Relaxed structures from a DFT study of these cases:
- atomic C on the Si-terminated NiSi2(111) surface; 2.0 C atoms/nm²
- subsurface interstitial C under the Si-terminated NiSi2(111) surface; 2.0 C atoms/nm²
- inward diffusion of C at the Si-terminated NiSi2(111) surface; 2.0 C atoms/nm²
- outward diffusion of C at the Si-terminated NiSi2(111) surface; 2.0 C atoms/nm²
- the transition state for diffusion of C into the Si-terminated NiSi2(111) surface; 2.0 C atoms/nm²

They can include metastable forms, forms that only their symmetry keeps from distorting, and reference structures, such as a clean host or a free molecule. Many lattices were held, and may come from another functional. Learned potentials proposed many of the starting structures, and made any amorphous part.

A slab (1 C, 16 Ni and 32 Si atoms), relaxed in rev-vdW-DF2 with the first 16 atoms held:
49
Lattice="7.6835 0 0 -3.8417 6.6541 0 0 0 24.5" pbc="T T F"
Si 0 2.218 5.5
Si 3.842 2.218 5.5
Si -1.921 5.545 5.5
Si 1.921 5.545 5.5
Ni 1.921 1.109 6.284
Ni 5.763 1.109 6.284
Ni 0 4.436 6.284
Ni 3.842 4.436 6.284
Si 0 0 7.068
Si 3.842 0 7.068
Si -1.921 3.327 7.068
Si 1.921 3.327 7.068
Si 1.921 1.109 8.637
Si 5.763 1.109 8.637
Si 0 4.436 8.637
Si 3.842 4.436 8.637
Ni 3.842 0 9.361
Ni 1.927 3.331 9.437
Ni 5.756 3.331 9.437
Ni 3.842 6.647 9.437
Si 0 2.218 10.238
Si 3.842 2.189 10.236
Si -1.896 5.56 10.236
Si 1.896 5.56 10.236
Si 3.842 0 11.738
Si 0.001 0.009 11.812
Si -1.912 3.322 11.812
Si 1.913 3.322 11.812
Ni 0.001 2.218 12.558
Ni 3.842 2.15 12.576
Ni -1.862 5.578 12.576
Ni 1.863 5.578 12.575
Si 3.842 4.436 13.106
Si 1.897 1.123 13.501
Si 5.787 1.123 13.501
Si 0.001 4.408 13.501
Si 0.001 2.218 15.008
Si 3.842 2.154 14.993
Si -1.865 5.576 14.992
Si 1.867 5.576 14.992
Ni 3.842 4.435 15.247
Ni 1.923 1.107 15.855
Ni 5.761 1.108 15.854
Ni 0 4.438 15.855
Si 3.843 0 16.643
Si 2.224 3.501 16.71
Si 5.462 3.501 16.709
Si 3.843 6.305 16.709
C 3.843 4.436 17.294

A slab (1 C, 16 Ni and 32 Si atoms), relaxed in rev-vdW-DF2 with the first 16 atoms held:
49
Lattice="7.6835 0 0 -3.8417 6.6541 0 0 0 24.5" pbc="T T F"
Si 0 2.218 5.5
Si 3.842 2.218 5.5
Si -1.921 5.545 5.5
Si 1.921 5.545 5.5
Ni 1.921 1.109 6.284
Ni 5.763 1.109 6.284
Ni 0 4.436 6.284
Ni 3.842 4.436 6.284
Si 0 0 7.068
Si 3.842 0 7.068
Si -1.921 3.327 7.068
Si 1.921 3.327 7.068
Si 1.921 1.109 8.637
Si 5.763 1.109 8.637
Si 0 4.436 8.637
Si 3.842 4.436 8.637
Ni 0.001 0.014 9.434
Ni 3.846 0.007 9.432
Ni 1.923 3.338 9.429
Ni 5.757 3.294 9.389
Si 0.003 2.241 10.248
Si -1.919 5.51 10.159
Si 1.925 5.564 10.24
Si 3.828 2.218 10.253
Si 5.728 3.271 11.744
Si 3.837 0.002 11.807
Si 0.03 0.061 11.797
Si 1.927 3.405 11.799
Ni -1.919 5.439 12.428
Ni 3.78 2.21 12.64
Ni 0.01 2.345 12.626
Ni 1.971 5.638 12.604
Si 1.84 1.076 13.227
Si 5.793 1.205 13.395
Si 3.83 4.444 13.391
Si 0.07 4.543 13.388
Si -1.868 5.272 14.789
C 1.519 0.366 14.887
Si 3.909 2.358 15.037
Si 1.982 5.71 15.004
Si 0.097 2.507 15.105
Ni 5.872 1.295 15.681
Ni 3.847 4.53 15.754
Ni 0.052 4.723 15.78
Si 0.177 0.198 16.243
Ni 2.1 1.576 16.244
Si 3.926 0.247 16.527
Si -1.877 3.493 16.558
Si 1.896 3.72 16.683

A slab (1 C, 16 Ni and 32 Si atoms), relaxed in rev-vdW-DF2 with the first 16 atoms held:
49
Lattice="7.6835 0 0 -3.8417 6.6541 0 0 0 24.5" pbc="T T F"
Si 0 2.218 5.5
Si 3.842 2.218 5.5
Si -1.921 5.545 5.5
Si 1.921 5.545 5.5
Ni 1.921 1.109 6.284
Ni 5.763 1.109 6.284
Ni 0 4.436 6.284
Ni 3.842 4.436 6.284
Si 0 0 7.068
Si 3.842 0 7.068
Si -1.921 3.327 7.068
Si 1.921 3.327 7.068
Si 1.921 1.109 8.637
Si 5.763 1.109 8.637
Si 0 4.436 8.637
Si 3.842 4.436 8.637
Ni 1.962 3.348 9.367
Ni -0.025 6.647 9.44
Ni 3.825 6.643 9.388
Ni 5.748 3.315 9.472
Si 0.038 2.229 10.114
Si 1.902 5.574 10.24
Si 3.836 2.206 10.305
Si -1.977 5.523 10.273
Si 1.925 3.436 11.697
Si 7.658 0.005 11.771
Si -0.115 6.628 11.789
Si 5.679 3.227 12.09
Ni 0.172 2.256 12.323
Ni 3.58 2.157 12.648
Ni -1.978 5.464 12.624
Ni 1.882 5.599 12.602
Si 1.736 1.005 13.422
Si -0.012 4.429 13.363
Si 3.716 4.403 13.401
C 6.398 2.185 13.533
Si 5.197 0.861 13.697
Si -2.215 5.524 14.997
Si 3.476 2.165 15.085
Si 1.64 5.507 15.104
Si -0.477 2.24 15.197
Ni 1.49 1.09 15.723
Ni 3.554 4.39 15.723
Ni -0.306 4.462 15.742
Ni 5.323 1.032 16.058
Si 1.588 3.301 16.461
Si 5.434 3.343 16.547
Si 3.494 6.605 16.503
Si -0.466 6.615 16.572

A slab (1 C, 16 Ni and 32 Si atoms), relaxed in rev-vdW-DF2 with the first 16 atoms held:
49
Lattice="7.6835 0 0 -3.8417 6.6541 0 0 0 24.5" pbc="T T F"
Si 0 2.218 5.5
Si 3.842 2.218 5.5
Si -1.921 5.545 5.5
Si 1.921 5.545 5.5
Ni 1.921 1.109 6.284
Ni 5.763 1.109 6.284
Ni 0 4.436 6.284
Ni 3.842 4.436 6.284
Si 0 0 7.068
Si 3.842 0 7.068
Si -1.921 3.327 7.068
Si 1.921 3.327 7.068
Si 1.921 1.109 8.637
Si 5.763 1.109 8.637
Si 0 4.436 8.637
Si 3.842 4.436 8.637
Ni 0.024 6.575 9.335
Ni 5.708 3.3 9.449
Ni 0.036 0.045 9.454
Ni 1.901 3.418 9.465
Si 3.714 2.181 10.141
Si 0.012 2.297 10.27
Si -1.927 5.542 10.251
Si 2.002 5.637 10.273
Si 0.086 6.401 11.668
Si 0.087 0.205 11.846
C 3.325 1.435 11.781
Si -1.831 3.458 11.8
Si 2.043 3.67 11.923
Ni 0.129 2.472 12.625
Ni -1.887 5.624 12.656
Ni 2.005 5.903 12.742
Ni 4.016 2.766 12.949
Si 2.049 1.336 13.19
Si 5.855 1.452 13.539
Si 0.094 4.658 13.463
Si 3.873 4.85 13.655
Si 0.105 2.5 15.018
Si -1.782 5.833 15.02
Si 2.046 5.882 15.131
Si 4.031 2.612 15.199
Ni 2.088 1.428 15.58
Ni 0.139 4.723 15.752
Ni 5.913 1.435 15.902
Ni 3.993 4.826 15.969
Si 3.95 0.31 16.499
Si 0.21 0.4 16.533
Si 2.05 3.619 16.511
Si -1.762 3.669 16.613

A slab (1 C, 16 Ni and 32 Si atoms), relaxed in rev-vdW-DF2 with the first 16 atoms held:
49
Lattice="7.6835 0 0 -3.8417 6.6541 0 0 0 24.5" pbc="T T F"
Si 0 2.218 5.5
Si 3.842 2.218 5.5
Si -1.921 5.545 5.5
Si 1.921 5.545 5.5
Ni 1.921 1.109 6.284
Ni 5.763 1.109 6.284
Ni 0 4.436 6.284
Ni 3.842 4.436 6.284
Si 0 0 7.068
Si 3.842 0 7.068
Si -1.921 3.327 7.068
Si 1.921 3.327 7.068
Si 1.921 1.109 8.637
Si 5.763 1.109 8.637
Si 0 4.436 8.637
Si 3.842 4.436 8.637
Ni 7.639 0.035 9.359
Ni 1.941 3.31 9.446
Ni -0.02 6.631 9.442
Ni -1.917 3.342 9.454
Si -2.001 5.575 10.222
Si 0.033 2.226 10.261
Si 3.906 2.172 10.277
Si 1.991 5.483 10.27
Si 0.027 0.017 11.653
Si 0.238 6.437 11.731
Si 2.12 3.114 11.815
Si -1.649 3.378 11.8
C -0.513 4.869 12.335
Ni 3.967 1.871 12.663
Ni 0.154 2.037 12.658
Ni 2.348 5.306 12.674
Ni -2.313 5.441 12.707
Si 5.93 0.891 13.428
Si 2.002 0.896 13.471
Si 3.963 3.998 13.595
Si 0.532 4.108 13.594
Si 0.08 2.012 15.042
Si 3.917 1.987 15.072
Si -1.913 5.364 15.056
Si 2.076 5.387 15.079
Ni 1.987 0.931 15.809
Ni 5.851 0.931 15.766
Ni 0.078 4.264 15.776
Ni 3.899 4.205 15.893
Si 5.868 3.137 16.502
Si 0.078 6.457 16.479
Si 1.978 3.12 16.551
Si 3.934 6.454 16.569

A slab (1 C, 16 Ni and 32 Si atoms), relaxed in rev-vdW-DF2 with the first 16 atoms held:
49
Lattice="7.6835 0 0 -3.8417 6.6541 0 0 0 24.5" pbc="T T F"
Si 0 2.218 5.5
Si 3.842 2.218 5.5
Si -1.921 5.545 5.5
Si 1.921 5.545 5.5
Ni 1.921 1.109 6.284
Ni 5.763 1.109 6.284
Ni 0 4.436 6.284
Ni 3.842 4.436 6.284
Si 0 0 7.068
Si 3.842 0 7.068
Si -1.921 3.327 7.068
Si 1.921 3.327 7.068
Si 1.921 1.109 8.637
Si 5.763 1.109 8.637
Si 0 4.436 8.637
Si 3.842 4.436 8.637
Ni 1.94 3.304 9.44
Ni -1.876 3.361 9.359
Ni 3.821 6.636 9.447
Ni 3.837 0.014 9.455
Si 3.922 2.248 10.221
Si -0.068 2.157 10.266
Si 1.856 5.5 10.278
Si -1.955 5.551 10.261
Si 1.683 3.116 11.729
Si 5.738 3.344 11.655
Si 3.565 0.057 11.798
Si 3.647 6.444 11.815
C 2.428 1.545 12.327
Ni -0.417 1.985 12.669
Ni 4.229 2.119 12.704
Ni 1.804 5.2 12.663
Ni -2.069 5.366 12.658
Si -0.161 4.224 13.427
Si 3.765 4.226 13.472
Si 5.644 0.679 13.583
Si 1.394 0.783 13.594
Si -2.001 5.346 15.042
Si 3.834 2.048 15.053
Si -0.156 2.067 15.074
Si 1.844 5.323 15.069
Ni 1.844 0.946 15.775
Ni -0.088 4.265 15.764
Ni 3.776 4.269 15.81
Ni 5.704 0.887 15.886
Si 1.843 3.139 16.477
Si -0.103 6.472 16.498
Si 3.784 6.457 16.548
Si 5.67 3.134 16.566

A slab (1 C, 16 Ni and 32 Si atoms), relaxed in rev-vdW-DF2 with the first 16 atoms held:
49
Lattice="7.6835 0 0 -3.8417 6.6541 0 0 0 24.5" pbc="T T F"
Si 0 2.218 5.5
Si 3.842 2.218 5.5
Si -1.921 5.545 5.5
Si 1.921 5.545 5.5
Ni 1.921 1.109 6.284
Ni 5.763 1.109 6.284
Ni 0 4.436 6.284
Ni 3.842 4.436 6.284
Si 0 0 7.068
Si 3.842 0 7.068
Si -1.921 3.327 7.068
Si 1.921 3.327 7.068
Si 1.921 1.109 8.637
Si 5.763 1.109 8.637
Si 0 4.436 8.637
Si 3.842 4.436 8.637
Ni 2.001 3.348 9.357
Ni 5.682 3.331 9.381
Ni -0.003 6.632 9.459
Ni 3.835 6.61 9.489
Si 0.004 2.206 9.826
Si 3.834 2.203 10.314
Si -1.925 5.526 10.335
Si 1.901 5.538 10.339
C 0.048 2.925 11.464
Si -1.774 3.357 11.845
Si 1.807 3.415 11.818
Si 3.787 0.014 11.867
Si 3.789 6.577 11.97
Ni 3.724 2.252 12.68
Ni -1.896 5.49 12.751
Ni 1.786 5.512 12.775
Ni -0.153 1.951 13.098
Si 3.787 4.443 13.47
Si 1.887 1.044 13.586
Si 5.559 1.041 13.618
Si -0.059 4.329 13.708
Si 3.763 2.208 15.111
Si -1.968 5.544 15.143
Si 1.832 5.543 15.164
Si -0.088 2.188 15.326
Ni 3.775 4.431 15.799
Ni 1.875 1.093 15.941
Ni 5.642 1.087 15.976
Ni -0.076 4.441 16.025
Si 1.877 3.323 16.624
Si 5.655 3.322 16.636
Si 3.765 6.619 16.638
Si -0.089 6.64 16.677

A slab (1 C, 16 Ni and 32 Si atoms), relaxed in rev-vdW-DF2 with the first 16 atoms held:
49
Lattice="7.6835 0 0 -3.8417 6.6541 0 0 0 24.5" pbc="T T F"
Si 0 2.218 5.5
Si 3.842 2.218 5.5
Si -1.921 5.545 5.5
Si 1.921 5.545 5.5
Ni 1.921 1.109 6.284
Ni 5.763 1.109 6.284
Ni 0 4.436 6.284
Ni 3.842 4.436 6.284
Si 0 0 7.068
Si 3.842 0 7.068
Si -1.921 3.327 7.068
Si 1.921 3.327 7.068
Si 1.921 1.109 8.637
Si 5.763 1.109 8.637
Si 0 4.436 8.637
Si 3.842 4.436 8.637
Ni -1.92 3.33 9.422
Ni 1.926 3.325 9.411
Ni -0.001 6.647 9.428
Ni 3.835 6.653 9.426
Si 0.004 2.222 10.221
Si 3.844 2.215 10.22
Si -1.926 5.55 10.235
Si 1.919 5.536 10.229
Si 3.846 0.01 11.793
Si 7.673 0.016 11.789
Si 1.929 3.332 11.769
Si -1.918 3.355 11.777
Ni 3.851 2.24 12.562
Ni 0.01 2.252 12.561
Ni 1.916 5.532 12.586
Ni -1.934 5.587 12.587
Si 5.795 1.123 13.336
Si 3.849 4.447 13.35
Si 1.928 1.147 13.389
Si -0.035 4.458 13.353
Si 3.931 2.131 14.925
Si 1.916 5.537 14.933
Si 0.051 2.172 14.969
Si -1.948 5.485 14.98
Ni 2.001 1.049 15.686
Ni 5.827 1.03 15.651
Ni -0.042 4.392 15.652
Ni 3.81 4.362 15.664
C 1.806 4.01 16.096
Si 0.077 0.006 16.446
Si 0.054 6.633 16.442
Si 5.732 3.263 16.49
Si 2.579 2.826 17.205

A slab (1 C, 16 Ni and 32 Si atoms), relaxed in rev-vdW-DF2 with the first 16 atoms held:
49
Lattice="7.6835 0 0 -3.8417 6.6541 0 0 0 24.5" pbc="T T F"
Si 0 2.218 5.5
Si 3.842 2.218 5.5
Si -1.921 5.545 5.5
Si 1.921 5.545 5.5
Ni 1.921 1.109 6.284
Ni 5.763 1.109 6.284
Ni 0 4.436 6.284
Ni 3.842 4.436 6.284
Si 0 0 7.068
Si 3.842 0 7.068
Si -1.921 3.327 7.068
Si 1.921 3.327 7.068
Si 1.921 1.109 8.637
Si 5.763 1.109 8.637
Si 0 4.436 8.637
Si 3.842 4.436 8.637
Ni 3.841 0.002 9.442
Ni 7.678 0 9.408
Ni 1.927 3.328 9.422
Ni 5.759 3.324 9.411
Si 0.001 2.221 10.213
Si 3.842 2.223 10.234
Si -1.932 5.541 10.223
Si 1.923 5.545 10.245
Si 7.667 0.01 11.771
Si 1.921 3.346 11.795
Si 5.742 3.33 11.779
Si -0.009 6.652 11.815
Ni -0.011 2.243 12.539
Ni 3.827 2.231 12.587
Ni -1.962 5.537 12.552
Ni 1.929 5.56 12.602
Si 1.865 1.087 13.349
Si 5.766 1.124 13.388
Si -0.021 4.465 13.36
Si 3.828 4.457 13.435
Si -0.017 2.206 14.934
Si 3.741 2.165 14.892
Si -1.939 5.537 14.977
Si 1.917 5.524 15.036
Ni -0.03 4.393 15.603
Ni 1.88 1.087 15.654
Ni 5.796 1.073 15.669
Ni 3.836 4.324 15.743
Si 1.821 3.302 16.461
Si 3.852 6.59 16.492
C 4.662 2.552 16.585
Si -1.726 3.773 16.941
Si 3.803 0.923 17.078

A slab (1 C, 16 Ni and 32 Si atoms), relaxed in rev-vdW-DF2 with the first 16 atoms held:
49
Lattice="7.6835 0 0 -3.8417 6.6541 0 0 0 24.5" pbc="T T F"
Si 0 2.218 5.5
Si 3.842 2.218 5.5
Si -1.921 5.545 5.5
Si 1.921 5.545 5.5
Ni 1.921 1.109 6.284
Ni 5.763 1.109 6.284
Ni 0 4.436 6.284
Ni 3.842 4.436 6.284
Si 0 0 7.068
Si 3.842 0 7.068
Si -1.921 3.327 7.068
Si 1.921 3.327 7.068
Si 1.921 1.109 8.637
Si 5.763 1.109 8.637
Si 0 4.436 8.637
Si 3.842 4.436 8.637
Ni 3.847 0.004 9.428
Ni 1.919 3.334 9.426
Ni 5.76 3.326 9.423
Ni -3.837 6.652 9.41
Si -0.001 2.214 10.221
Si 3.836 2.22 10.235
Si -1.918 5.546 10.22
Si 1.927 5.551 10.228
Si 1.907 3.326 11.788
Si 5.745 3.309 11.778
Si -0.007 6.644 11.793
Si 3.841 6.644 11.769
Ni -0.017 2.19 12.563
Ni 3.806 2.206 12.586
Ni -1.937 5.525 12.562
Ni 1.929 5.552 12.584
Si 0.001 4.401 13.334
Si 3.836 4.422 13.35
Si 1.897 1.084 13.391
Si 5.731 1.126 13.351
Si -1.807 5.525 14.926
Si 1.919 5.559 14.93
Si 0.066 2.211 14.972
Si 3.882 2.282 14.98
Ni 5.783 1.175 15.649
Ni 0.093 4.435 15.648
Ni 2.013 1.086 15.69
Ni 3.887 4.509 15.665
C 3.18 6.406 16.095
Si 1.946 3.27 16.447
Si 0.046 6.631 16.438
Si -1.883 3.39 16.491
Si -3.087 6.353 17.197

A slab (1 C, 16 Ni and 32 Si atoms), relaxed in rev-vdW-DF2 with the first 16 atoms held:
49
Lattice="7.6835 0 0 -3.8417 6.6541 0 0 0 24.5" pbc="T T F"
Si 0 2.218 5.5
Si 3.842 2.218 5.5
Si -1.921 5.545 5.5
Si 1.921 5.545 5.5
Ni 1.921 1.109 6.284
Ni 5.763 1.109 6.284
Ni 0 4.436 6.284
Ni 3.842 4.436 6.284
Si 0 0 7.068
Si 3.842 0 7.068
Si -1.921 3.327 7.068
Si 1.921 3.327 7.068
Si 1.921 1.109 8.637
Si 5.763 1.109 8.637
Si 0 4.436 8.637
Si 3.842 4.436 8.637
Ni 1.925 3.332 9.422
Ni 5.76 3.323 9.407
Ni 0.002 6.653 9.443
Ni 3.837 6.653 9.411
Si 0.003 2.218 10.212
Si 3.844 2.221 10.245
Si -1.93 5.537 10.223
Si 1.925 5.543 10.236
Si 1.941 3.317 11.795
Si 5.766 3.306 11.768
Si -0.006 6.645 11.816
Si 3.834 6.634 11.778
Ni 0.019 2.196 12.536
Ni 3.863 2.216 12.603
Ni -1.949 5.511 12.552
Ni 1.927 5.525 12.59
Si -0.048 4.399 13.347
Si 1.938 1.076 13.355
Si 5.779 1.104 13.387
Si 3.854 4.412 13.438
Si -0.021 2.213 14.927
Si 1.824 5.481 14.892
Si 3.824 2.224 15.038
Si -1.937 5.537 14.977
Ni 1.865 1.112 15.596
Ni 5.753 1.151 15.669
Ni -0.041 4.412 15.651
Ni 3.744 4.486 15.745
Si 1.846 3.258 16.461
Si 5.715 3.366 16.492
C 2.619 6.082 16.585
Si -3.365 6.615 16.933
Si 0.781 6.154 17.082

A slab (1 C, 16 Ni and 32 Si atoms), relaxed in rev-vdW-DF2 with the first 16 atoms held:
49
Lattice="7.6835 0 0 -3.8417 6.6541 0 0 0 24.5" pbc="T T F"
Si 0 2.218 5.5
Si 3.842 2.218 5.5
Si -1.921 5.545 5.5
Si 1.921 5.545 5.5
Ni 1.921 1.109 6.284
Ni 5.763 1.109 6.284
Ni 0 4.436 6.284
Ni 3.842 4.436 6.284
Si 0 0 7.068
Si 3.842 0 7.068
Si -1.921 3.327 7.068
Si 1.921 3.327 7.068
Si 1.921 1.109 8.637
Si 5.763 1.109 8.637
Si 0 4.436 8.637
Si 3.842 4.436 8.637
Ni 1.879 3.325 9.396
Ni -1.905 3.355 9.403
Ni -3.826 6.647 9.432
Ni 3.857 0.025 9.467
Si -0.061 2.186 10.25
Si 3.828 2.299 10.275
Si 2.006 5.495 10.269
Si -1.926 5.55 10.276
Si 1.712 3.173 11.72
Si 0.135 6.263 11.709
Si -1.954 3.383 11.786
Si -3.809 6.615 11.835
Ni -0.163 2.158 12.603
Ni 3.679 2.772 12.606
Ni -1.869 5.565 12.646
Ni 2.1 5.226 12.659
C 4.185 0.939 12.918
Si 0.032 4.354 13.421
Si 2.351 1.077 13.464
Si 5.889 0.923 13.556
Si 4.037 4.648 13.719
Si 0.118 2.331 14.996
Si 3.973 2.525 15.14
Si -1.785 5.719 15.09
Si 2.058 5.651 15.108
Ni 2.076 1.317 15.729
Ni 0.118 4.57 15.737
Ni 5.868 1.291 15.809
Ni 3.99 4.697 16.01
Si 3.963 0.151 16.463
Si -1.754 3.484 16.549
Si 0.156 0.266 16.563
Si 2.031 3.497 16.564

A slab (1 C, 16 Ni and 32 Si atoms), relaxed in rev-vdW-DF2 with the first 16 atoms held:
49
Lattice="7.6835 0 0 -3.8417 6.6541 0 0 0 24.5" pbc="T T F"
Si 0 2.218 5.5
Si 3.842 2.218 5.5
Si -1.921 5.545 5.5
Si 1.921 5.545 5.5
Ni 1.921 1.109 6.284
Ni 5.763 1.109 6.284
Ni 0 4.436 6.284
Ni 3.842 4.436 6.284
Si 0 0 7.068
Si 3.842 0 7.068
Si -1.921 3.327 7.068
Si 1.921 3.327 7.068
Si 1.921 1.109 8.637
Si 5.763 1.109 8.637
Si 0 4.436 8.637
Si 3.842 4.436 8.637
Ni -1.905 3.317 9.387
Ni 1.881 3.354 9.368
Ni -3.824 6.636 9.438
Ni 0.018 6.649 9.485
Si 3.812 2.248 10.116
Si -0.016 2.187 10.238
Si -1.879 5.504 10.268
Si 1.937 5.543 10.307
Si 1.824 3.267 11.696
Si 5.771 3.296 11.769
Si -3.764 6.562 11.785
Si 0.118 6.613 12.059
Ni 3.723 2.344 12.328
Ni -0.028 2.153 12.596
Ni 2.104 5.336 12.647
Ni -1.828 5.529 12.617
Si 1.927 1.095 13.356
Si 0.088 4.338 13.398
Si 4.024 4.322 13.42
C 4.523 1.086 13.499
Si 6.27 0.732 13.69
Si -1.76 5.292 14.991
Si 0.171 1.989 15.099
Si 2.144 5.243 15.08
Si 4.055 1.777 15.16
Ni 2.049 0.823 15.729
Ni 4.069 4.057 15.714
Ni 0.177 4.203 15.719
Ni 6.043 0.759 16.041
Si -1.713 3.038 16.49
Si 2.107 3.042 16.457
Si 0.148 6.358 16.54
Si -3.58 6.262 16.558
